Relaxed structures from a DFT study of a free-standing (10-10) film of 6 cation layers cut from wurtzite (P63mc) AlN; 2×1 cell, with 1 H2O taken up on each face per 31 Å² cell

They can include metastable forms, forms that only their symmetry keeps from distorting, and reference structures, such as a clean host or a free molecule. Many lattices were held, and may come from another functional. Learned potentials proposed many of the starting structures, and made any amorphous part.

A film (24 Al, 4 H, 24 N and 2 O atoms), relaxed in r2SCAN+rVV10:
54
Lattice="6.2034 0 0 0 4.9695 0 0 0 32.9" pbc="T T F"
H 4.77 0.429 7.02
H 4.762 3.826 7.459
N 4.768 4.778 7.826
Al 6.058 0.043 9.319
Al 3.264 0.06 9.283
N 3.137 1.871 9.331
O 6.174 1.838 9.484
N 1.532 4.38 9.962
Al 1.594 2.469 10.097
Al 4.604 2.468 10.239
N 4.667 4.328 10.335
Al 1.546 0.002 11.898
N 1.54 1.905 11.929
N 4.653 1.878 12.028
Al 4.65 4.964 12.059
Al 0.01 2.48 12.87
Al 3.082 2.475 12.865
N 0.032 4.378 12.87
N 3.062 4.375 12.862
N 0.001 1.894 14.664
N 3.091 1.893 14.66
Al 0.01 4.968 14.662
Al 3.082 4.966 14.658
N 4.647 4.381 15.544
Al 1.547 2.483 15.556
Al 4.647 2.48 15.554
N 1.547 4.376 15.562
N 1.548 1.891 17.338
Al 1.547 4.968 17.344
Al 4.648 4.965 17.346
N 4.647 1.896 17.356
Al 0.011 2.484 18.239
Al 3.082 2.482 18.243
N 0.001 4.379 18.236
N 3.091 4.378 18.241
N 0.032 1.894 20.03
N 3.062 1.891 20.038
Al 0.01 4.966 20.03
Al 3.082 4.96 20.035
Al 4.65 2.48 20.841
N 4.653 4.363 20.872
Al 1.546 2.487 21.002
N 1.54 4.391 20.971
N 4.667 1.844 22.565
Al 4.605 4.953 22.661
Al 1.594 4.954 22.804
N 1.532 1.896 22.938
O 6.175 4.323 23.416
Al 3.265 2.545 23.618
Al 6.058 2.529 23.581
N 3.137 4.356 23.569
N 4.768 2.294 25.075
H 4.763 1.343 25.442
H 4.77 2.915 25.88

A film (24 Al, 4 H, 24 N and 2 O atoms), relaxed in r2SCAN+rVV10:
54
Lattice="6.2034 0 0 0 4.9695 0 0 0 33.1" pbc="T T F"
H 3.094 0.413 6.994
H 2.986 3.765 7.278
N 3.003 4.677 7.708
Al 3.082 0.031 9.468
N 6.193 1.844 9.589
Al 6.198 0.071 9.73
O 3.089 1.83 9.747
Al 1.512 2.458 10.398
Al 4.668 2.46 10.391
N 1.567 4.346 10.406
N 4.613 4.349 10.389
N 1.545 1.882 12.217
N 4.635 1.884 12.21
Al 1.553 4.958 12.219
Al 4.626 4.96 12.21
Al 3.092 2.466 13.104
Al 6.189 2.463 13.096
N 3.092 4.363 13.106
N 6.189 4.367 13.087
N 3.094 1.882 14.898
N 6.188 1.882 14.892
Al 3.092 4.956 14.897
Al 6.188 4.955 14.886
Al 1.539 2.471 15.779
Al 4.642 2.469 15.796
N 1.537 4.366 15.777
N 4.642 4.367 15.792
N 1.54 1.881 17.564
N 4.641 1.885 17.596
Al 1.539 4.957 17.567
Al 4.642 4.955 17.586
Al 0.006 2.474 18.472
Al 3.074 2.471 18.474
N 3.081 4.368 18.471
N 6.201 4.369 18.469
N 0.028 1.885 20.263
N 3.056 1.882 20.27
Al 0.006 4.957 20.262
Al 3.075 4.951 20.265
Al 4.645 2.472 21.072
N 4.647 4.356 21.101
Al 1.541 2.48 21.235
N 1.535 4.383 21.203
N 4.662 1.838 22.796
Al 4.6 4.947 22.89
Al 1.59 4.949 23.034
N 1.528 1.89 23.17
O 6.17 4.318 23.644
Al 3.261 2.54 23.849
Al 6.054 2.524 23.811
N 3.133 4.351 23.799
N 4.764 2.294 25.305
H 4.76 1.345 25.678
H 4.765 2.92 26.106
